Relaxed point defects in ScCuW2O8 (C2/c)

Each is one defect in a periodic cell, named by the atoms that it adds and removes. Nearby atoms may have rearranged, and its site needn't be the most stable one. Unless it was free, the lattice is the bulk crystal's, which may come from another functional.

O in place of one Cu atom (Cu7O65Sc8W16, charge -1), loosely relaxed in r2SCAN:
96
Lattice="-0.1741 0 9.8983 9.4364 0 4.9493 0 11.5779 0" pbc="T T T"
W 2.295 1.026 1.216
Sc -0.006 3.916 1.247
O 3.535 2.103 1.994
O 3.677 7.972 1.988
O 3.351 10.921 2.122
O 3.44 5.129 2.222
O 1.309 0.582 2.761
O 1.37 6.407 2.805
O 1.155 3.687 2.984
O 1.158 9.304 3.053
W 6.915 10.71 3.631
Cu -0.017 1.891 3.693
Sc 4.666 1.961 3.742
W 7.017 4.788 3.719
Sc -0.029 7.686 3.694
Cu 4.711 7.676 3.746
W 2.24 10.543 3.678
W 2.388 4.774 3.751
O 7.986 9.347 4.277
O 3.542 3.595 4.489
O 8.259 3.702 4.472
O 3.494 9.521 4.494
O 8.07 0.566 4.641
O 3.315 0.675 4.61
O 3.33 6.366 4.684
O 8.069 6.426 4.676
O 9.048 9.2 5.195
O 1.256 11.02 5.225
O 1.263 5.156 5.297
O 5.999 5.179 5.26
O 5.941 10.999 5.262
O 5.889 2.121 5.439
O 1.041 2.22 5.453
O 1.102 7.867 5.464
O 5.786 7.99 5.478
W 2.206 1.038 6.158
W 7.131 1.034 6.206
Sc -0.103 3.914 6.205
Cu 4.657 3.91 6.218
W 2.334 6.81 6.242
W 6.922 6.787 6.209
Sc 4.624 9.695 6.222
O 3.437 2.115 6.931
O 8.285 2.215 6.918
O 3.501 7.996 6.937
O 8.019 5.111 7.114
O 3.299 5.187 7.126
O 8.101 7.779 7.081
O 3.262 10.973 7.088
O 8.013 11.04 7.131
O 1.201 0.614 7.707
O 5.977 0.654 7.734
O 5.919 6.306 7.739
O 1.269 6.431 7.81
O 5.772 3.563 7.949
O 1.076 3.678 7.909
O 0.945 9.429 7.869
O 5.839 9.465 7.908
W 2.1 10.581 8.633
W 7.082 10.556 8.634
Sc 4.615 1.869 8.656
W 2.322 4.741 8.68
W 6.917 4.748 8.674
Cu 4.614 7.615 8.667
Sc -0.153 7.772 8.779
O 3.351 9.465 9.35
O 3.472 3.545 9.383
O 8.163 3.677 9.437
O 8.247 9.407 9.399
O 3.269 0.648 9.58
O 8.033 0.632 9.561
O 3.37 6.266 9.632
O 7.997 6.422 9.58
O 1.214 11.072 10.148
O 5.948 5.19 10.226
O 5.948 10.979 10.181
O 1.25 5.089 10.251
O 1.246 7.741 10.31
O 5.792 2.131 10.377
O 0.96 2.21 10.409
O 5.739 7.999 10.396
Sc 4.523 9.699 11.012
W 7.065 1.053 11.088
Cu 4.611 3.867 11.136
W 6.901 6.825 11.132
Cu 9.287 9.735 11.128
W 2.391 6.744 11.175
O 8.194 2.215 11.873
O 8.127 7.887 11.892
O 7.894 11.04 12.029
O 7.965 5.164 12.064
O 5.869 0.721 12.686
O 5.909 6.391 12.69
O 5.607 9.545 12.781
O 5.689 3.604 12.899
Cu 9.268 1.864 13.632

O in place of one Cu atom (Cu7O65Sc8W16, charge -3), loosely relaxed in r2SCAN:
96
Lattice="-0.1741 0 9.8983 9.4364 0 4.9493 0 11.5779 0" pbc="T T T"
W 2.265 1.066 1.219
Sc -0.022 4.026 1.236
O -0.021 8.115 1.238
O 3.535 2.121 1.985
O 3.379 10.969 2.127
O 3.521 5.084 2.197
O 1.493 6.448 2.672
O 1.307 0.65 2.786
O 1.132 3.774 2.949
O 1.225 9.402 3.109
Sc 4.696 1.932 3.709
Cu -0.051 1.959 3.683
W 2.418 4.822 3.721
W 6.974 4.822 3.697
Cu 4.696 7.653 3.709
W 2.298 10.631 3.708
O 8.176 9.408 4.312
O 3.504 3.569 4.425
O 8.26 3.778 4.472
O 3.528 9.585 4.505
O 3.323 0.713 4.632
O 8.086 0.653 4.634
O 3.285 6.369 4.668
O 7.899 6.448 4.747
O 5.871 5.083 5.222
O 1.235 5.176 5.257
O 6.014 10.969 5.292
O 1.26 11.056 5.263
O 5.856 2.12 5.436
O 1.054 7.908 5.39
O 5.571 7.937 5.424
O 1.035 2.247 5.457
W 2.171 1.052 6.178
W 7.125 1.064 6.202
Cu 4.598 3.814 6.205
Sc -0.109 3.95 6.186
W 6.658 6.722 6.221
W 2.207 6.854 6.215
Cu -0.108 9.595 6.185
Sc 4.616 9.703 6.247
O 3.44 2.123 6.927
O 8.267 2.28 6.882
O 3.421 8.001 6.944
O 3.239 5.134 7.069
O 7.983 5.202 7.128
O 3.243 10.992 7.102
O 8.042 11.087 7.129
O 7.441 7.856 7.281
O 1.193 0.643 7.737
O 5.988 0.69 7.732
O 5.697 6.093 7.737
O 1.237 6.415 7.779
O 1.03 3.658 7.91
O 5.782 9.594 7.938
O 5.805 3.479 7.973
O 0.956 9.424 7.977
Sc 9.35 7.805 8.066
W 2.326 4.726 8.627
W 7.109 10.604 8.645
Sc 4.609 1.858 8.658
W 6.893 4.728 8.692
Cu 4.608 7.572 8.661
W 2.112 10.602 8.668
O 3.414 3.479 9.348
Sc -0.131 7.806 9.263
O 8.266 9.425 9.34
O 8.188 3.661 9.41
O 3.439 9.595 9.379
O 7.981 6.42 9.536
O 8.025 0.643 9.58
O 3.228 0.691 9.586
O 3.521 6.092 9.583
O 1.781 7.855 10.036
O 5.978 5.133 10.25
O 1.235 5.201 10.19
O 5.979 10.99 10.214
O 1.18 11.086 10.187
O 5.777 2.122 10.392
O 0.949 2.279 10.436
O 5.798 8.002 10.375
W 7.047 1.051 11.14
Cu 4.617 3.812 11.113
W 2.561 6.722 11.099
W 7.011 6.853 11.103
Sc 4.605 9.704 11.073
O 8.182 2.248 11.859
O 3.646 7.938 11.894
O 8.162 7.911 11.926
O 7.982 5.178 12.059
O 7.96 11.056 12.053
O 5.895 0.711 12.687
O 5.934 6.372 12.651
O 5.696 9.582 12.812
O 5.714 3.569 12.893
Cu 9.271 1.961 13.634
W 6.921 10.632 13.611

O in place of one Cu atom (Cu7O65Sc8W16, charge -2, atomic moments summing to 1 μB), loosely relaxed in r2SCAN:
96
Lattice="-0.1741 0 9.8983 9.4364 0 4.9493 0 11.5779 0" pbc="T T T"
W 2.293 1.028 1.226
Sc -0.004 3.91 1.245
O 3.529 2.109 2
O 3.664 7.97 1.986
O 3.324 10.929 2.127
O 3.442 5.132 2.216
O 1.298 0.594 2.77
O 1.367 6.412 2.806
O 1.156 3.699 2.982
O 1.145 9.311 3.056
Cu -0.027 1.895 3.695
W 7.019 4.782 3.719
Sc -0.032 7.688 3.701
Cu 4.736 7.703 3.739
W 2.232 10.548 3.687
Sc 4.693 1.932 3.75
W 2.4 4.777 3.752
O 3.544 3.583 4.473
O 8.26 3.694 4.47
O 3.466 9.52 4.514
O 8.065 0.602 4.645
O 3.312 0.671 4.616
O 3.343 6.367 4.676
O 8.076 6.402 4.684
O 8.988 9.224 5.169
O 1.243 11.028 5.232
O 1.274 5.153 5.299
O 5.997 5.173 5.258
O 5.963 10.979 5.294
O 5.864 2.12 5.455
O 1.041 2.222 5.452
O 1.118 7.864 5.455
O 5.786 7.977 5.496
W 2.203 1.036 6.163
W 7.137 1.022 6.199
Sc -0.101 3.91 6.203
Cu 4.663 3.886 6.206
W 2.345 6.81 6.242
W 6.931 6.78 6.21
Sc 4.648 9.707 6.214
O 3.432 2.124 6.933
O 8.281 2.222 6.914
O 3.51 7.993 6.942
O 8.019 5.101 7.111
O 3.312 5.181 7.121
O 8.108 7.77 7.085
O 3.269 10.977 7.095
O 8.024 11.058 7.15
O 1.207 0.618 7.711
O 5.971 0.65 7.74
O 5.921 6.3 7.743
O 1.28 6.432 7.802
O 1.08 3.685 7.906
O 0.97 9.428 7.868
O 5.846 9.469 7.911
O 5.772 3.559 7.951
Sc 4.615 1.865 8.649
W 2.118 10.577 8.645
W 7.085 10.562 8.647
W 6.918 4.746 8.672
W 2.326 4.751 8.676
Cu 4.618 7.627 8.675
O 3.471 3.55 9.381
O 8.169 3.677 9.434
O 8.249 9.405 9.404
O 3.362 9.473 9.371
O 8.021 0.634 9.566
O 3.271 0.656 9.588
O 3.367 6.271 9.628
O 7.999 6.411 9.567
O 1.213 11.076 10.149
O 1.246 5.091 10.247
O 5.947 5.184 10.225
O 5.95 10.985 10.183
O 1.239 7.753 10.313
O 0.96 2.214 10.411
O 5.794 2.153 10.356
O 5.745 7.997 10.398
W 7.041 1.062 11.102
Cu 4.604 3.859 11.138
W 6.907 6.819 11.128
Sc 4.554 9.709 11.073
Cu 9.28 9.739 11.142
W 2.38 6.748 11.173
O 8.186 2.229 11.871
O 8.16 7.863 11.851
O 7.919 11.069 12.031
O 7.966 5.153 12.061
O 5.828 0.727 12.619
O 5.921 6.389 12.691
O 5.529 9.537 12.819
O 5.687 3.602 12.9
W 6.775 10.714 13.531
Cu 9.28 1.873 13.623
Sc 9.268 7.802 13.745
O 7.767 9.215 14.034

O in place of one Sc atom (Cu8O65Sc7W16, charge -3), loosely relaxed in r2SCAN:
96
Lattice="-0.1741 0 9.8983 9.4364 0 4.9493 0 11.5779 0" pbc="T T T"
Cu -0.016 9.675 1.243
O 3.591 7.984 1.948
O 3.642 2.035 2.041
O 3.321 5.194 2.134
O 3.421 10.858 2.211
O 1.346 0.54 2.787
O 1.314 6.419 2.81
O 1.18 3.583 3.015
O 1.099 9.364 3.005
Cu 0.044 1.964 3.669
W 2.298 4.731 3.679
W 6.787 4.926 3.663
Sc -0.033 7.671 3.697
Cu 4.631 7.76 3.728
W 2.241 10.553 3.727
Sc 4.724 1.976 3.781
O 7.89 3.764 4.422
O 8.313 9.361 4.434
O 3.536 3.635 4.468
O 3.489 9.482 4.506
O 3.315 0.657 4.647
O 3.324 6.427 4.647
O 7.985 6.483 4.606
O 8.128 0.52 4.712
O 8.992 3.189 4.886
O 1.24 5.164 5.26
O 5.866 5.341 5.268
O 6.024 10.925 5.272
O 1.254 10.98 5.279
O 1.08 7.892 5.44
O 5.928 2.117 5.462
O 1.002 2.178 5.472
O 5.787 8.051 5.487
W 2.187 1.021 6.186
Cu 4.598 3.995 6.207
W 2.375 6.824 6.178
W 6.934 6.838 6.21
Cu -0.108 9.669 6.221
Sc 4.674 9.706 6.216
W 7.139 1.01 6.251
O 3.472 8.053 6.906
O 3.417 2.101 6.956
O 8.193 7.928 6.951
O 8.218 2.059 7.117
O 7.925 5.235 7.098
O 3.28 5.288 7.122
O 3.262 10.94 7.101
O 8.047 10.926 7.153
O 1.21 6.44 7.733
O 1.21 0.556 7.758
O 5.954 0.589 7.769
O 1.109 3.719 7.821
O 5.911 6.448 7.751
O 5.744 3.602 7.904
O 1 9.349 7.953
O 5.816 9.468 7.958
W 6.936 4.784 8.582
Cu 0.038 1.77 8.712
Sc 4.619 1.909 8.657
W 2.255 4.795 8.697
Cu 4.604 7.694 8.664
W 2.178 10.512 8.664
W 7.071 10.547 8.71
O 3.469 3.617 9.377
O 8.13 3.74 9.444
O 3.421 9.415 9.395
O 8.233 9.365 9.417
O 3.343 0.543 9.583
O 8.021 0.569 9.627
O 3.305 6.43 9.591
O 8.011 6.459 9.554
O 1.227 5.268 10.141
O 5.936 5.277 10.166
O 1.224 10.936 10.218
O 5.967 10.928 10.274
O 1.259 2.132 10.373
O 5.809 2.09 10.359
O 1.002 7.912 10.405
O 5.753 8.044 10.406
Cu 4.537 3.97 11.062
W 2.259 6.787 11.116
W 6.89 6.823 11.078
Sc 4.58 9.664 11.139
W 2.241 0.961 11.155
W 7.037 1.039 11.168
Sc 9.284 3.951 11.157
O 8.171 2.237 11.875
O 8.119 7.89 11.896
O 7.888 5.203 12.048
O 7.992 11.008 12.1
O 5.797 6.468 12.627
O 5.947 0.688 12.74
O 5.508 3.689 12.802
O 5.75 9.501 12.856
Sc 9.275 7.621 13.636
W 6.994 10.565 13.644

O in place of one Sc atom (Cu8O65Sc7W16, charge -5), loosely relaxed in r2SCAN:
96
Lattice="-0.1741 0 9.8983 9.4364 0 4.9493 0 11.5779 0" pbc="T T T"
Cu -0.014 9.632 1.22
O 3.552 2.071 1.973
O 3.61 7.982 1.999
O 3.364 5.197 2.124
O 3.376 10.908 2.145
O 1.295 0.564 2.734
O 1.347 6.4 2.817
O 1.082 9.376 2.981
O 1.386 3.456 3.122
Sc 4.714 2.011 3.69
W 2.383 4.744 3.693
Sc -0.049 7.65 3.699
W 2.229 10.583 3.677
Cu 4.775 7.651 3.784
O 8.316 9.343 4.434
O 3.656 3.683 4.494
O 3.471 9.529 4.461
O 3.294 0.691 4.58
O 8.058 6.36 4.559
O 8.113 0.53 4.651
O 3.371 6.425 4.671
O 1.27 5.167 5.242
O 1.24 10.988 5.241
O 6.061 5.12 5.291
O 6.037 10.886 5.266
O 5.875 2.069 5.415
O 1.079 7.887 5.419
O 1.022 2.177 5.471
O 5.794 7.913 5.539
Sc 4.737 9.522 6.134
W 2.194 1.002 6.159
W 7.082 0.969 6.2
Cu 4.624 3.942 6.223
W 2.359 6.81 6.173
W 6.973 6.578 6.354
O 9.153 4.292 6.504
O 3.425 2.081 6.938
O 3.403 8.071 6.907
O 8.194 2.013 7.017
O 8.107 5.025 6.987
O 8.226 7.781 6.955
O 3.283 5.276 7.109
O 3.271 10.911 7.056
O 8.034 10.893 7.113
O 1.201 0.578 7.723
O 1.221 6.437 7.735
O 5.948 0.606 7.763
O 1.071 3.71 7.832
O 5.725 3.672 7.906
O 5.737 6.522 7.858
O 1 9.365 7.95
O 5.792 9.485 7.948
W 6.881 4.981 8.497
Sc 4.634 1.98 8.638
Cu 9.359 2.126 8.583
W 2.178 10.555 8.608
Cu -0.154 1.958 8.707
W 2.244 4.785 8.668
Cu 4.533 7.821 8.694
W 7.065 10.546 8.679
O 3.455 3.62 9.38
O 8.139 3.813 9.401
O 8.224 9.364 9.392
O 3.413 9.472 9.409
O 3.273 0.635 9.533
O 7.966 6.488 9.529
O 8.001 0.564 9.584
O 3.326 6.459 9.598
O 1.28 5.283 10.121
O 1.201 10.97 10.179
O 1.03 2.148 10.315
O 5.932 5.273 10.269
O 5.947 10.927 10.255
O 5.797 2.093 10.368
O 1.028 7.914 10.398
O 5.741 8.068 10.458
Sc 9.261 3.907 11.011
W 2.117 1.023 11.08
W 7.017 1.005 11.136
Cu 4.609 3.978 11.096
W 2.286 6.799 11.115
W 6.802 6.772 11.137
Cu 9.321 9.617 11.157
Sc 4.564 9.666 11.157
O 8.204 2.163 11.818
O 8.128 7.838 11.897
O 7.973 5.157 12.037
O 7.98 10.968 12.063
O 5.925 0.662 12.711
O 5.857 6.4 12.676
O 5.636 3.663 12.842
O 5.738 9.495 12.869
W 6.932 4.736 13.622
Sc 9.229 7.583 13.631
W 7.008 10.547 13.626
O 7.988 3.473 14.158

O in place of one Sc atom (Cu8O65Sc7W16, charge -2, atomic moments summing to 1 μB), loosely relaxed in r2SCAN:
96
Lattice="-0.1741 0 9.8983 9.4364 0 4.9493 0 11.5779 0" pbc="T T T"
Cu -0.014 9.671 1.241
O 3.587 7.985 1.948
O 3.632 2.055 2.032
O 3.314 5.185 2.136
O 3.414 10.867 2.199
O 1.356 0.551 2.784
O 1.315 6.411 2.812
O 1.178 3.563 3.035
O 1.1 9.364 3.002
Cu 0.024 1.969 3.693
W 2.294 4.724 3.683
W 6.767 4.94 3.661
Sc -0.028 7.668 3.702
Cu 4.628 7.762 3.728
W 2.237 10.552 3.725
Sc 4.728 1.975 3.781
O 7.868 3.739 4.404
O 8.313 9.36 4.432
O 3.54 3.636 4.471
O 3.493 9.492 4.5
O 3.322 6.422 4.649
O 7.979 6.469 4.609
O 8.138 0.537 4.697
O 3.322 0.662 4.651
O 8.986 3.197 4.875
O 1.238 5.165 5.259
O 5.859 5.332 5.262
O 6.041 10.927 5.274
O 1.257 10.984 5.275
O 1.081 7.892 5.444
O 5.933 2.113 5.461
O 1.001 2.171 5.484
O 5.787 8.048 5.484
W 2.198 1.025 6.181
W 7.145 1.01 6.249
Cu 4.599 3.989 6.207
W 2.378 6.826 6.179
W 6.937 6.844 6.216
Cu -0.105 9.668 6.221
Sc 4.676 9.709 6.216
O 3.474 8.056 6.906
O 3.417 2.109 6.954
O 8.191 7.931 6.954
O 8.223 2.062 7.112
O 7.919 5.232 7.099
O 3.276 5.285 7.124
O 3.248 10.95 7.1
O 8.055 10.931 7.149
O 1.209 6.429 7.734
O 1.207 0.574 7.767
O 5.96 0.592 7.762
O 1.105 3.701 7.824
O 5.909 6.446 7.751
O 5.741 3.598 7.903
O 0.999 9.349 7.954
O 5.821 9.476 7.96
W 6.931 4.779 8.582
Cu 0.021 1.805 8.73
Sc 4.626 1.903 8.659
W 2.252 4.79 8.696
Cu 4.601 7.689 8.665
W 2.175 10.507 8.667
W 7.08 10.549 8.707
O 3.466 3.615 9.378
O 3.419 9.41 9.392
O 8.239 9.369 9.417
O 8.122 3.737 9.451
O 3.359 0.533 9.596
O 8.027 0.584 9.624
O 3.299 6.423 9.592
O 8.007 6.457 9.554
O 1.227 5.254 10.14
O 5.931 5.274 10.168
O 1.224 10.933 10.215
O 1.25 2.091 10.331
O 5.986 10.936 10.28
O 5.828 2.092 10.365
O 1 7.905 10.404
O 5.751 8.042 10.407
Cu 4.53 3.986 11.062
W 2.259 6.787 11.118
W 6.892 6.824 11.072
Sc 4.584 9.668 11.133
W 2.254 0.96 11.158
W 7.048 1.039 11.172
Sc 9.279 3.971 11.159
O 8.198 2.222 11.901
O 8.113 7.89 11.897
O 7.881 5.207 12.054
O 7.995 11.009 12.098
O 5.792 6.469 12.632
O 5.945 0.691 12.733
O 5.505 3.702 12.788
O 5.752 9.505 12.853
Sc 9.272 7.612 13.635
W 6.996 10.562 13.641

O in place of one W atom (Cu8O65Sc8W15, charge -4), loosely relaxed in r2SCAN:
96
Lattice="-0.1741 0 9.8983 9.4364 0 4.9493 0 11.5779 0" pbc="T T T"
Sc 0.118 3.733 1.225
O 3.582 2.583 1.99
O 3.594 7.997 1.966
O 3.397 5.262 2.222
O 3.477 10.886 2.242
O 1.317 6.428 2.825
O 1.181 0.51 2.962
O 1.172 3.688 3.019
O 1.067 9.35 2.961
W 2.167 10.722 3.522
Sc 4.606 1.838 3.671
Cu 0.022 1.868 3.707
W 2.428 4.772 3.744
W 7.028 4.779 3.706
Sc -0.039 7.734 3.696
Cu 4.6 7.809 3.725
O 8.256 9.38 4.428
O 3.581 3.606 4.496
O 8.268 3.719 4.482
O 3.399 9.48 4.494
O 3.309 0.655 4.622
O 8.075 6.467 4.603
O 8.067 0.593 4.663
O 3.344 6.374 4.667
O 1.283 5.131 5.293
O 6.023 5.197 5.251
O 6.01 10.945 5.261
O 1.259 10.999 5.308
O 5.834 2.089 5.398
O 1.081 7.839 5.439
O 5.799 7.983 5.44
O 1.033 2.164 5.538
W 6.958 6.809 6.147
Sc 4.5 9.703 6.081
W 2.159 0.885 6.234
W 7.06 1.034 6.205
Sc -0.086 3.845 6.166
Cu 4.637 3.845 6.234
W 2.342 6.8 6.212
Cu -0.025 9.721 6.187
Cu 9.34 9.7 6.204
O 8.205 2.211 6.921
O 8.175 7.895 6.945
O 3.516 7.954 6.911
O 3.44 2.015 6.969
O 3.205 10.864 7.013
O 8.038 5.143 7.088
O 3.286 5.212 7.133
O 8.02 10.999 7.115
O 5.964 6.374 7.714
O 1.206 0.562 7.812
O 5.981 0.648 7.767
O 1.232 6.433 7.775
O 5.772 3.579 7.926
O 1.05 3.724 7.89
O 1.025 9.351 7.877
O 5.816 9.482 7.897
W 6.94 4.758 8.597
Cu 4.612 7.664 8.643
Sc -0.094 7.808 8.612
Sc 4.465 1.804 8.747
W 2.285 4.775 8.689
W 7.037 10.546 8.656
Cu -0.125 1.884 8.793
W 2.183 10.562 8.835
O 3.504 3.643 9.319
O 3.477 0.242 9.355
O 8.156 3.676 9.409
O 3.345 9.24 9.432
O 8.221 9.396 9.405
O 8.017 0.605 9.604
O 3.259 6.37 9.625
O 7.984 6.435 9.554
O 5.932 5.196 10.186
O 1.077 10.768 10.18
O 5.998 10.925 10.245
O 0.956 2.311 10.275
O 1.214 5.17 10.254
O 5.798 2.07 10.389
O 0.984 7.857 10.402
O 5.724 7.996 10.413
O 2.727 1.824 10.967
W 7.055 1.016 11.147
Cu 4.687 3.95 11.112
W 6.863 6.8 11.109
Sc 4.49 9.75 11.06
W 2.253 6.825 11.159
O 8.194 2.187 11.925
O 8.101 7.862 11.884
O 7.951 5.122 12.029
O 7.962 11.002 12.082
O 5.89 0.645 12.691
O 5.883 6.363 12.66
O 5.731 9.481 12.811
O 5.715 3.572 12.925
W 6.927 10.564 13.612

O in place of one W atom (Cu8O65Sc8W15, charge -6), loosely relaxed in r2SCAN:
96
Lattice="-0.1741 0 9.8983 9.4364 0 4.9493 0 11.5779 0" pbc="T T T"
Sc 0.172 3.607 1.161
W 2.399 6.843 1.268
O 3.564 8.037 1.925
O 3.6 2.976 1.964
O 3.385 5.336 2.269
O 3.419 10.773 2.274
O 1.294 6.445 2.829
O 1.191 0.53 2.976
O 1.037 9.353 2.979
O 1.119 3.684 3.067
Sc 4.527 1.902 3.395
W 2.127 10.713 3.561
Cu 0.048 1.892 3.726
W 2.41 4.749 3.748
W 7.027 4.819 3.695
Sc -0.059 7.732 3.694
Cu 4.545 7.88 3.694
O 8.21 9.353 4.379
O 3.562 3.61 4.547
O 8.231 3.82 4.521
O 3.374 9.472 4.521
O 3.326 0.682 4.622
O 8.055 6.515 4.593
O 8.012 0.562 4.662
O 3.322 6.361 4.683
O 5.992 5.26 5.234
O 1.272 5.12 5.307
O 5.974 10.916 5.253
O 1.278 10.986 5.349
O 5.764 2.065 5.359
O 1.062 7.807 5.44
O 5.781 8.009 5.42
O 1.109 2.167 5.606
W 6.925 6.823 6.143
Sc 4.512 9.675 6.089
W 2.271 0.893 6.242
W 6.974 1.04 6.185
Sc -0.105 3.835 6.157
W 2.323 6.767 6.227
Cu -0.054 9.717 6.162
Cu 9.293 9.663 6.186
Cu 4.58 3.767 6.28
O 8.151 2.204 6.873
O 3.502 7.938 6.888
O 8.158 7.919 6.933
O 3.247 10.833 7.041
O 3.482 1.934 7.139
O 8.015 5.189 7.077
O 8.018 10.991 7.093
O 3.266 5.208 7.173
O 5.931 6.416 7.71
O 1.268 0.483 7.826
O 5.979 0.66 7.807
O 1.033 3.775 7.832
O 1.213 6.43 7.8
O 0.998 9.283 7.837
O 5.767 3.631 7.895
O 5.803 9.506 7.916
W 6.947 4.778 8.568
Cu 4.568 7.618 8.645
Sc -0.139 7.755 8.617
W 7.052 10.575 8.632
Cu -0.125 1.727 8.722
W 2.244 4.728 8.734
W 2.116 10.472 8.772
Sc 4.372 1.669 9.113
O 3.462 3.562 9.298
O 8.149 3.688 9.398
O 3.253 9.091 9.363
O 8.215 9.394 9.39
O 7.974 6.47 9.542
O 3.569 11.523 9.525
O 8.111 0.582 9.598
O 3.25 6.325 9.66
O 0.948 2.367 10.13
O 1.035 10.699 10.141
O 5.933 5.273 10.151
O 6.056 10.983 10.242
O 5.992 2.139 10.348
O 1.194 5.182 10.276
O 0.939 7.855 10.397
O 5.719 8.07 10.391
Sc 4.406 9.886 10.873
W 7.143 1.013 11.147
Cu 4.68 4.193 11.054
W 6.841 6.862 11.083
O 3.647 1.615 11.351
O 8.1 7.901 11.863
O 8.282 2.165 11.973
O 7.942 5.156 12.012
O 8.005 10.98 12.088
O 5.861 6.418 12.624
O 5.948 0.664 12.657
O 5.681 9.54 12.74
O 5.771 3.567 12.948
W 6.889 10.566 13.582

O in place of one W atom (Cu8O65Sc8W15, charge -5, atomic moments summing to 1 μB), loosely relaxed in r2SCAN:
96
Lattice="-0.1741 0 9.8983 9.4364 0 4.9493 0 11.5779 0" pbc="T T T"
Sc 0.163 3.623 1.172
W 2.401 6.838 1.265
O 3.561 8.032 1.927
O 3.549 2.941 1.972
O 3.385 5.328 2.268
O 3.407 10.771 2.266
O 1.296 6.442 2.829
O 1.182 0.53 2.98
O 1.027 9.351 2.974
O 1.129 3.691 3.067
Sc 4.541 1.909 3.43
W 2.119 10.71 3.553
Cu 0.04 1.889 3.733
W 7.028 4.812 3.689
Sc -0.064 7.729 3.69
Cu 4.536 7.892 3.697
W 2.405 4.764 3.76
O 8.207 9.352 4.378
O 3.563 3.622 4.541
O 8.233 3.781 4.491
O 3.368 9.482 4.524
O 3.323 0.688 4.619
O 8.053 6.496 4.588
O 8.014 0.571 4.666
O 3.323 6.375 4.686
O 5.999 5.235 5.227
O 5.977 10.923 5.249
O 1.272 5.131 5.315
O 1.27 10.999 5.349
O 5.775 2.079 5.354
O 1.063 7.819 5.44
O 5.778 8.003 5.419
O 1.102 2.174 5.605
W 6.924 6.819 6.138
Sc 4.507 9.685 6.093
W 2.266 0.895 6.228
W 6.981 1.046 6.186
Sc -0.092 3.845 6.173
W 2.323 6.789 6.227
Cu -0.057 9.728 6.164
Cu 9.28 9.659 6.188
Cu 4.609 3.773 6.263
O 8.14 2.214 6.886
O 3.505 7.947 6.9
O 8.156 7.913 6.925
O 3.233 10.85 7.035
O 3.481 1.955 7.113
O 8.019 5.175 7.077
O 8.009 10.999 7.094
O 3.287 5.204 7.165
O 5.935 6.401 7.704
O 1.267 0.513 7.836
O 5.967 0.659 7.795
O 1.229 6.422 7.8
O 0.998 9.296 7.836
O 5.768 3.62 7.915
O 1.062 3.751 7.865
O 5.799 9.505 7.919
W 6.957 4.772 8.572
Cu 4.576 7.631 8.643
Sc -0.138 7.761 8.606
W 7.054 10.568 8.634
Cu -0.103 1.744 8.726
W 2.286 4.738 8.719
W 2.111 10.487 8.783
Sc 4.412 1.662 9.025
O 3.491 3.568 9.335
O 8.16 3.691 9.409
O 3.249 9.112 9.371
O 8.212 9.391 9.391
O 7.961 6.462 9.538
O 3.554 11.561 9.509
O 8.103 0.58 9.598
O 3.263 6.328 9.655
O 1.019 10.7 10.144
O 0.885 2.294 10.188
O 5.932 5.246 10.168
O 6.053 10.987 10.244
O 6.001 2.136 10.333
O 1.221 5.155 10.262
O 0.94 7.837 10.387
O 5.71 8.061 10.387
Sc 4.404 9.888 10.877
W 7.135 1.012 11.146
Cu 4.643 4.146 11.081
W 6.833 6.858 11.083
O 3.697 1.613 11.398
O 8.093 7.897 11.857
O 8.285 2.165 11.968
O 7.956 5.159 12.023
O 8.004 10.986 12.088
O 5.862 6.409 12.624
O 5.957 0.669 12.66
O 5.677 9.537 12.739
O 5.752 3.593 12.879
W 6.883 10.561 13.58

Cu in place of one O atom (Cu9O63Sc8W16, charge +3), loosely relaxed in r2SCAN:
96
Lattice="-0.1741 0 9.8983 9.4364 0 4.9493 0 11.5779 0" pbc="T T T"
O 3.467 1.97 2.023
O 3.614 7.998 1.97
O 3.476 10.815 2.036
O 3.429 5.236 2.186
O 1.304 0.38 2.696
O 1.362 6.454 2.801
O 1.166 3.823 2.931
O 1.104 9.35 3.038
Cu 1.118 2.039 3.549
W 2.46 10.43 3.478
Sc 4.812 2.015 3.584
W 2.48 4.842 3.743
W 7.006 4.777 3.729
Sc -0.052 7.624 3.729
Cu 4.736 7.661 3.722
W 7.14 10.5 3.748
O 3.554 3.551 4.435
O 8.24 3.667 4.442
O 8.299 9.332 4.46
O 3.521 9.354 4.453
O 2.815 0.295 4.739
O 8.079 0.545 4.663
O 3.366 6.377 4.669
O 8.084 6.385 4.655
O 1.308 5.168 5.288
O 6.017 5.177 5.274
O 5.998 10.892 5.274
O 5.778 2.001 5.405
O 1.115 2.208 5.527
O 1.12 7.913 5.456
O 5.808 7.975 5.469
W 7.059 0.979 6.174
Sc -0.067 3.942 6.235
Cu 4.668 3.934 6.198
Sc 9.401 3.981 6.174
W 2.325 6.81 6.226
W 6.978 6.814 6.193
Sc 4.652 9.639 6.222
Cu 9.37 9.675 6.216
W 2.253 1.08 6.374
O 8.171 2.262 6.808
O 3.501 7.975 6.937
O 3.513 2.162 6.985
O 8.2 7.902 6.953
O 8.029 5.179 7.124
O 3.205 10.94 7.086
O 8.037 10.972 7.117
O 3.312 5.201 7.154
O 1.146 0.589 7.741
O 5.965 6.377 7.742
O 5.988 0.604 7.777
O 1.233 6.404 7.754
O 1.117 3.673 7.934
O 0.966 9.35 7.903
O 5.824 9.418 7.918
O 5.767 3.577 7.96
W 2.349 4.754 8.7
W 6.87 4.827 8.659
Sc -0.138 7.628 8.706
Cu 4.597 7.61 8.651
W 2.132 10.485 8.656
W 7.079 10.479 8.66
Sc 4.666 1.879 8.767
Cu 8.171 2.055 8.753
O 8.249 9.331 9.416
O 3.378 9.435 9.386
O 3.171 0.636 9.533
O 3.485 3.573 9.457
O 8.164 3.809 9.479
O 3.262 6.375 9.602
O 7.996 6.431 9.61
O 8.096 0.425 9.661
O 1.206 5.18 10.228
O 5.907 5.215 10.218
O 1.149 10.943 10.191
O 5.984 10.908 10.206
O 5.822 2.046 10.435
O 0.909 2.215 10.372
O 1.038 7.932 10.4
O 5.754 7.931 10.356
W 2.036 1.008 11.034
Sc 4.704 9.559 11.033
Cu 4.578 3.989 11.134
W 2.269 6.835 11.142
W 7.08 0.961 11.193
W 6.892 6.774 11.161
Cu 9.129 9.506 11.217
O 8.226 2.167 11.87
O 8.108 7.855 11.946
O 7.949 5.154 12.071
O 7.985 10.942 12.102
O 5.933 0.608 12.714
O 5.882 6.367 12.708
O 5.679 3.607 12.817
O 5.753 9.435 12.839
Cu 9.184 1.897 13.635
